Relaxed structures: Fd-3m ZnAl2O4(111) on P63/mmc Al5C3N(0001)

2 cells of ZnAl2O4(111) on 6 of Al5C3N(0001), with [1-10] along [1-100]; the film is strained by +0.9% and +0.9% in the plane and −0.4% along its normal. The learned potential PET-MAD placed the film on the substrate, for up to three pairs of terminations. DFT then relaxed up to 6 Å on each side of the interface, with the rest of the substrate held and the rest of the film rigid, and the same atoms of each slab alone.

The interface (92 Al, 36 C, 12 N, 64 O and 16 Zn atoms), relaxed in r2SCAN+rVV10:
220
Lattice="0 5.7543 0 -9.9668 0 0 0 0 51.84" pbc="T T F"
N -8.303 2.874 6.751
N -4.981 2.874 6.751
N -1.659 2.874 6.751
N -9.965 5.751 6.751
N -6.642 5.751 6.751
N -3.32 5.751 6.751
Al -8.304 0.956 6.89
Al -4.982 0.956 6.89
Al -1.66 0.956 6.89
Al -9.965 3.833 6.89
Al -6.643 3.833 6.89
Al -3.321 3.833 6.89
Al -8.304 2.873 8.781
Al -4.982 2.873 8.781
Al -1.66 2.873 8.781
Al -9.965 5.75 8.781
Al -6.643 5.75 8.781
Al -3.321 5.75 8.781
C -8.303 0.955 9.101
C -4.981 0.955 9.101
C -1.659 0.955 9.101
C -9.965 3.832 9.101
C -6.642 3.832 9.101
C -3.32 3.832 9.101
Al -8.305 0.959 11.013
Al -4.983 0.959 11.013
Al -1.661 0.959 11.013
Al -6.644 3.836 11.013
Al -3.322 3.836 11.013
Al 0 3.836 11.013
C -6.644 0 12.003
C -3.322 0 12.003
C 0 0 12.003
C -8.306 2.877 12.003
C -4.983 2.877 12.003
C -1.661 2.877 12.003
Al -6.644 1.918 12.995
Al -3.322 1.918 12.995
Al 0 1.918 12.995
Al -8.306 4.795 12.995
Al -4.983 4.795 12.995
Al -1.661 4.795 12.995
C -6.644 1.918 14.91
C -3.322 1.918 14.91
C 0 1.918 14.91
C -8.306 4.795 14.91
C -4.983 4.795 14.91
C -1.661 4.795 14.91
Al -6.644 0 15.202
Al -3.322 0 15.202
Al 0 0 15.202
Al -8.306 2.877 15.202
Al -4.983 2.877 15.202
Al -1.661 2.877 15.202
N -6.644 0 17.192
N -3.322 0 17.192
N 0 0 17.192
Al -6.644 1.918 17.192
Al -3.322 1.918 17.192
Al 0 1.918 17.192
N -8.306 2.877 17.192
N -4.983 2.877 17.192
N -1.661 2.877 17.192
Al -8.306 4.795 17.192
Al -4.983 4.795 17.192
Al -1.661 4.795 17.192
Al -6.644 0 19.183
Al -3.322 0 19.183
Al 0 0 19.183
Al -8.306 2.877 19.183
Al -4.983 2.877 19.183
Al -1.661 2.877 19.183
C -6.644 1.918 19.475
C -3.322 1.918 19.475
C 0 1.918 19.475
C -8.306 4.795 19.475
C -4.983 4.795 19.475
C -1.661 4.795 19.475
Al -9.934 1.907 21.392
Al -6.63 1.935 21.368
Al -3.364 1.875 21.387
Al -1.646 4.748 21.408
Al -8.302 4.825 21.396
Al -5.003 4.848 21.389
C -8.299 2.888 22.343
C -5.008 2.865 22.329
C -6.63 0.041 22.355
C -1.647 2.84 22.428
C -9.959 5.735 22.434
C -3.326 5.751 22.417
Al -1.655 0.928 23.31
Al -3.444 3.779 23.314
Al -8.167 1.043 23.424
Al -9.859 3.784 23.395
Al -6.646 3.864 23.37
Al -5.101 1.036 23.479
C -6.661 3.849 25.217
C -3.429 3.772 25.213
Al -9.806 0.015 25.348
C -1.651 0.941 25.291
C -8.205 1.012 25.336
Al -1.732 2.963 25.298
C -9.954 3.822 25.332
Al -3.408 5.659 25.331
C -5.006 0.968 25.404
Al -8.162 2.912 25.945
Al -5.127 2.943 25.915
Al -6.662 5.631 25.921
Al -1.639 0.96 27.186
Zn -0.115 3.853 27.415
Zn -4.865 0.911 27.511
O -5.685 2.609 27.83
O -8.211 3.603 27.829
O -6.028 5.225 27.87
O -0.937 2.265 28.141
O -0.888 5.436 28.145
O -8.349 0.907 28.203
O -3.1 0.943 28.167
O -3.256 3.873 28.254
Al -7.469 2.35 29
Al -4.963 3.851 29.007
Al -7.483 5.26 29.02
Al -9.888 0.948 29.251
Al -2.51 2.458 29.258
Al -2.505 5.236 29.276
O -6.646 3.812 29.936
O -6.804 0.961 30.178
O -1.636 0.96 30.157
O -9.006 2.227 30.262
O -4.074 2.568 30.26
O -1.833 3.842 30.329
O -4.097 5.113 30.256
O -8.996 5.387 30.253
Zn -5.001 0.971 30.888
Zn -9.927 3.811 30.906
Al -8.254 0.949 31.46
Al -3.352 3.831 31.499
Zn -6.642 3.827 31.971
Zn -1.651 0.954 32.113
O -9.775 0.946 32.694
O -7.551 2.22 32.692
O -2.575 2.559 32.69
O -4.792 3.823 32.694
O -2.567 5.098 32.692
O -7.558 5.436 32.69
O -4.968 0.947 32.821
O -9.952 3.824 32.821
Al -6.633 0.948 33.785
Al -9.124 2.388 33.784
Al -4.143 2.388 33.783
Al -1.65 3.825 33.785
Al -9.126 5.265 33.783
Al -4.141 5.265 33.784
O -8.298 0.951 34.746
O -3.315 3.828 34.746
O -3.492 0.954 34.873
O -5.708 2.217 34.878
O -0.731 2.553 34.877
O -8.475 3.831 34.873
O -0.725 5.094 34.878
O -5.714 5.43 34.877
Zn -1.646 0.946 35.508
Zn -6.629 3.823 35.508
Al -4.972 0.949 36.101
Al -9.956 3.826 36.101
Zn -8.299 0.952 36.694
Zn -3.315 3.829 36.694
O -6.453 0.946 37.329
O -4.228 2.22 37.327
O -9.22 2.559 37.325
O -1.469 3.823 37.329
O -9.212 5.098 37.327
O -4.236 5.436 37.325
O -1.646 0.947 37.456
O -6.629 3.824 37.456
Al -3.311 0.948 38.419
Al -5.802 2.388 38.419
Al -0.821 2.388 38.418
Al -8.294 3.825 38.419
Al -5.804 5.265 38.418
Al -0.818 5.265 38.419
O -4.976 0.951 39.381
O -9.959 3.828 39.381
O -0.17 0.954 39.508
O -2.386 2.217 39.513
O -7.375 2.553 39.511
O -5.153 3.831 39.508
O -7.369 5.094 39.513
O -2.392 5.43 39.511
Zn -8.284 0.946 40.208
Zn -3.312 3.823 40.188
Al -1.615 0.948 40.73
Al -6.658 3.825 40.754
Zn -5.02 0.947 41.304
Zn -9.9 3.825 41.342
O -0.938 2.245 41.925
O -5.859 2.549 41.929
O -5.86 5.1 41.931
O -0.937 5.406 41.925
O -3.164 0.948 41.962
O -8.082 3.825 41.955
O -8.308 0.947 42.113
O -3.312 3.825 42.216
Al -2.411 2.317 43.026
Al -5.087 3.824 43.007
Al -2.412 5.334 43.026
Al -9.922 0.946 43.196
Al -7.503 2.385 43.182
Al -7.503 5.265 43.182
O -1.672 0.947 43.994
O -6.598 3.825 44.005
O -6.781 0.948 44.064
O -9.079 2.259 44.093
O -9.08 5.387 44.092
O -4.026 2.508 44.295
O -1.79 3.823 44.273
O -4.025 5.141 44.301
Zn -5.059 0.948 44.455
Zn -9.838 3.823 44.521
Al -3.286 3.822 45.113

The strained slab of Fd-3m ZnAl2O4(111) alone (32 Al, 64 O and 16 Zn atoms), relaxed in r2SCAN+rVV10:
112
Lattice="0 5.7543 0 -9.9668 0 0 0 0 32" pbc="T T F"
Al -1.681 0.943 7.071
Zn -5.122 0.943 7.584
Zn -9.843 3.82 7.614
O -3.194 0.942 7.821
O -0.939 2.286 7.759
O -0.938 5.355 7.76
O -5.855 2.508 8.015
O -8.141 3.819 8.042
O -5.855 5.132 8.016
O -8.343 0.943 8.085
O -3.295 3.82 8.099
Al -7.432 2.384 8.935
Al -5.013 3.82 8.923
Al -7.432 5.255 8.935
Al -9.827 0.942 9.116
Al -2.558 2.461 9.08
Al -2.558 5.18 9.081
O -1.642 0.943 9.854
O -6.621 3.82 9.995
O -6.847 0.943 10.141
O -1.801 3.82 10.126
O -9.065 2.218 10.169
O -4.023 2.527 10.17
O -4.023 5.113 10.172
O -9.065 5.42 10.167
Zn -5.03 0.943 10.777
Zn -9.911 3.82 10.81
Al -8.264 0.943 11.363
Al -3.348 3.82 11.385
Zn -1.647 0.944 11.935
Zn -6.643 3.821 11.911
O -9.773 0.937 12.593
O -7.549 2.212 12.591
O -2.573 2.551 12.589
O -4.79 3.814 12.593
O -2.565 5.089 12.591
O -7.556 5.428 12.589
O -4.966 0.938 12.72
O -9.95 3.815 12.72
Al -6.631 0.939 13.683
Al -9.122 2.38 13.683
Al -4.141 2.379 13.682
Al -1.648 3.816 13.683
Al -9.124 5.256 13.682
Al -4.139 5.257 13.683
O -8.296 0.942 14.645
O -3.313 3.819 14.645
O -3.49 0.945 14.771
O -5.706 2.208 14.777
O -0.729 2.544 14.775
O -8.473 3.823 14.771
O -0.723 5.085 14.777
O -5.712 5.421 14.775
Zn -1.644 0.938 15.407
Zn -6.628 3.815 15.407
Al -4.97 0.941 16
Al -9.954 3.818 16
Zn -8.297 0.943 16.593
Zn -3.313 3.82 16.593
O -6.451 0.937 17.228
O -4.226 2.212 17.226
O -9.218 2.551 17.224
O -1.467 3.814 17.228
O -9.21 5.089 17.226
O -4.234 5.428 17.224
O -1.644 0.938 17.355
O -6.627 3.815 17.355
Al -3.309 0.939 18.319
Al -5.8 2.38 18.318
Al -0.819 2.379 18.317
Al -8.293 3.816 18.319
Al -5.802 5.256 18.317
Al -0.816 5.257 18.318
O -4.974 0.942 19.28
O -9.957 3.819 19.28
O -0.168 0.945 19.407
O -2.384 2.208 19.412
O -7.373 2.544 19.41
O -5.151 3.823 19.407
O -7.367 5.085 19.412
O -2.39 5.421 19.41
Zn -8.282 0.938 20.107
Zn -3.31 3.815 20.087
Al -1.613 0.94 20.629
Al -6.656 3.816 20.652
Zn -5.018 0.939 21.203
Zn -9.898 3.817 21.241
O -0.936 2.236 21.824
O -5.857 2.541 21.828
O -5.858 5.091 21.83
O -0.935 5.397 21.824
O -3.162 0.939 21.861
O -8.08 3.816 21.854
O -8.306 0.939 22.012
O -3.31 3.817 22.115
Al -2.409 2.308 22.925
Al -5.085 3.816 22.906
Al -2.41 5.325 22.925
Al -9.92 0.938 23.095
Al -7.501 2.377 23.081
Al -7.501 5.257 23.081
O -1.671 0.938 23.893
O -6.597 3.817 23.904
O -6.779 0.94 23.962
O -9.077 2.251 23.992
O -9.078 5.378 23.991
O -4.024 2.499 24.194
O -1.789 3.814 24.172
O -4.023 5.132 24.2
Zn -5.057 0.939 24.354
Zn -9.836 3.815 24.419
Al -3.284 3.814 25.012

The interface (92 Al, 36 C, 12 N, 64 O and 16 Zn atoms), relaxed in r2SCAN+rVV10:
220
Lattice="0 5.7543 0 -9.9668 0 0 0 0 51.84" pbc="T T F"
Al -8.306 2.876 6.602
Al -4.984 2.876 6.602
Al -1.662 2.876 6.602
Al -6.645 5.753 6.602
Al -3.323 5.753 6.602
Al -0.001 5.753 6.602
C -6.645 1.917 6.845
C -3.323 1.917 6.845
C 0 1.917 6.845
C -8.306 4.794 6.845
C -4.984 4.794 6.845
C -1.662 4.794 6.845
Al -9.963 1.916 8.787
Al -6.641 1.916 8.787
Al -3.319 1.916 8.787
Al -8.302 4.793 8.787
Al -4.98 4.793 8.787
Al -1.658 4.793 8.787
C -8.305 2.875 9.794
C -4.983 2.875 9.794
C -1.66 2.875 9.794
C -6.644 5.753 9.794
C -3.321 5.753 9.794
C 0.001 5.753 9.794
Al -8.305 0.958 10.778
Al -4.983 0.958 10.778
Al -1.661 0.958 10.778
Al -6.644 3.835 10.778
Al -3.322 3.835 10.778
Al 0 3.835 10.778
C -8.306 0.959 12.692
C -4.983 0.959 12.692
C -1.661 0.959 12.692
C -6.644 3.836 12.692
C -3.322 3.836 12.692
C 0 3.836 12.692
Al -6.644 0 12.984
Al -3.322 0 12.984
Al 0 0 12.984
Al -8.306 2.877 12.984
Al -4.983 2.877 12.984
Al -1.661 2.877 12.984
N -6.644 0 14.974
N -3.322 0 14.974
N 0 0 14.974
Al -8.306 0.959 14.974
Al -4.983 0.959 14.974
Al -1.661 0.959 14.974
N -8.306 2.877 14.974
N -4.983 2.877 14.974
N -1.661 2.877 14.974
Al -6.644 3.836 14.974
Al -3.322 3.836 14.974
Al 0 3.836 14.974
Al -6.644 0 16.965
Al -3.322 0 16.965
Al 0 0 16.965
Al -8.306 2.877 16.965
Al -4.983 2.877 16.965
Al -1.661 2.877 16.965
C -8.306 0.959 17.257
C -4.983 0.959 17.257
C -1.661 0.959 17.257
C -6.644 3.836 17.257
C -3.322 3.836 17.257
C 0 3.836 17.257
Al -8.306 0.959 19.172
Al -4.983 0.959 19.172
Al -1.661 0.959 19.172
Al -6.644 3.836 19.172
Al -3.322 3.836 19.172
Al 0 3.836 19.172
C -6.644 0 20.164
C -3.322 0 20.164
C 0 0 20.164
C -8.306 2.877 20.164
C -4.983 2.877 20.164
C -1.661 2.877 20.164
Al -6.675 1.901 21.121
Al -8.276 4.782 21.119
Al -9.902 1.907 21.203
Al -3.353 1.94 21.16
Al -5.054 4.798 21.21
Al -1.626 4.808 21.157
C -6.695 1.898 22.974
C -8.248 4.776 22.971
C -9.931 1.902 23.141
C -3.35 1.932 23.118
C -1.635 4.796 23.109
C -5.018 4.806 23.167
Al -1.628 2.843 23.33
Al -3.331 5.744 23.326
Al -5.134 2.828 23.437
Al -9.814 5.705 23.437
Al -6.757 0.077 23.537
Al -8.22 2.939 23.516
Al -1.544 4.784 25.143
Al -3.385 2.021 25.169
Al -5.07 4.756 25.214
Al -9.897 1.864 25.275
N -5.058 2.867 25.445
N -9.902 5.699 25.444
N -3.287 0.024 25.508
N -8.32 2.888 25.464
N -1.667 2.879 25.486
N -6.647 0.027 25.602
Al -6.751 2.004 26.063
Al -8.316 4.691 26.114
Al -3.141 0.084 27.312
Zn -1.489 2.974 27.535
Zn -6.401 0.027 27.793
O -7.112 1.806 27.895
O -7.667 4.434 27.862
O -2.432 1.412 28.223
O -2.377 4.57 28.243
O -4.602 0.099 28.281
O -9.858 0.167 28.337
O -9.764 2.991 28.296
O -4.737 3.026 28.394
Al -9.043 1.593 29.188
Al -6.401 2.928 29.202
Al -9.023 4.446 29.15
Al -1.413 0.129 29.374
Al -3.965 1.616 29.375
Al -3.97 4.385 29.394
O -8.044 2.994 30.093
O -3.117 0.121 30.272
O -8.286 0.151 30.293
O -0.544 1.406 30.443
O -5.531 1.705 30.4
O -5.565 4.271 30.386
O -0.523 4.612 30.426
O -3.303 3.001 30.46
Zn -6.495 0.114 31.034
Zn -1.429 3.017 31.042
Al -9.737 0.13 31.606
Al -4.807 2.998 31.642
Zn -8.103 3.003 32.115
Zn -3.11 0.129 32.238
O -1.271 0.12 32.837
O -9.013 1.395 32.834
O -4.038 1.734 32.833
O -6.254 2.997 32.837
O -4.03 4.272 32.834
O -9.021 4.611 32.833
O -6.431 0.121 32.964
O -1.448 2.998 32.964
Al -8.096 0.122 33.927
Al -5.606 1.562 33.925
Al -0.62 1.563 33.926
Al -3.113 2.999 33.927
Al -5.603 4.44 33.926
Al -0.622 4.439 33.925
O -9.761 0.125 34.888
O -4.777 3.002 34.888
O -4.955 0.128 35.015
O -7.171 1.391 35.02
O -2.193 1.727 35.019
O -9.938 3.006 35.015
O -2.187 4.268 35.02
O -7.177 4.604 35.019
Zn -3.109 0.121 35.651
Zn -8.092 2.998 35.651
Al -6.435 0.124 36.243
Al -1.451 3.001 36.243
Zn -9.761 0.126 36.836
Zn -4.778 3.003 36.836
O -7.915 0.12 37.472
O -5.691 1.395 37.469
O -0.715 1.734 37.468
O -2.932 2.997 37.472
O -0.708 4.272 37.469
O -5.699 4.611 37.468
O -3.109 0.121 37.599
O -8.092 2.998 37.599
Al -4.774 0.122 38.562
Al -7.264 1.563 38.561
Al -2.283 1.562 38.56
Al -9.757 2.999 38.562
Al -7.267 4.439 38.56
Al -2.281 4.44 38.561
O -6.439 0.125 39.523
O -1.455 3.002 39.523
O -1.632 0.128 39.65
O -6.616 3.006 39.65
O -3.849 1.391 39.655
O -8.838 1.727 39.654
O -8.832 4.268 39.655
O -3.854 4.604 39.654
Zn -4.775 2.998 40.33
Zn -9.747 0.12 40.35
Al -3.078 0.123 40.872
Al -8.121 2.999 40.896
Zn -6.483 0.122 41.446
Zn -1.396 3 41.484
O -4.627 0.122 42.104
O -2.4 1.419 42.068
O -7.322 1.724 42.071
O -9.545 2.999 42.098
O -7.323 4.274 42.074
O -2.4 4.58 42.067
O -9.77 0.121 42.255
O -4.775 3 42.359
Al -6.55 2.998 43.15
Al -3.874 1.491 43.168
Al -3.875 4.508 43.168
Al -1.418 0.121 43.338
Al -8.966 1.56 43.325
Al -8.966 4.44 43.324
O -3.135 0.121 44.137
O -8.061 3 44.147
O -8.244 0.123 44.206
O -0.574 1.434 44.235
O -0.575 4.561 44.234
O -5.489 1.682 44.438
O -3.253 2.997 44.415
O -5.487 4.315 44.443
Zn -6.522 0.122 44.597
Zn -1.334 2.998 44.663
Al -4.748 2.997 45.255
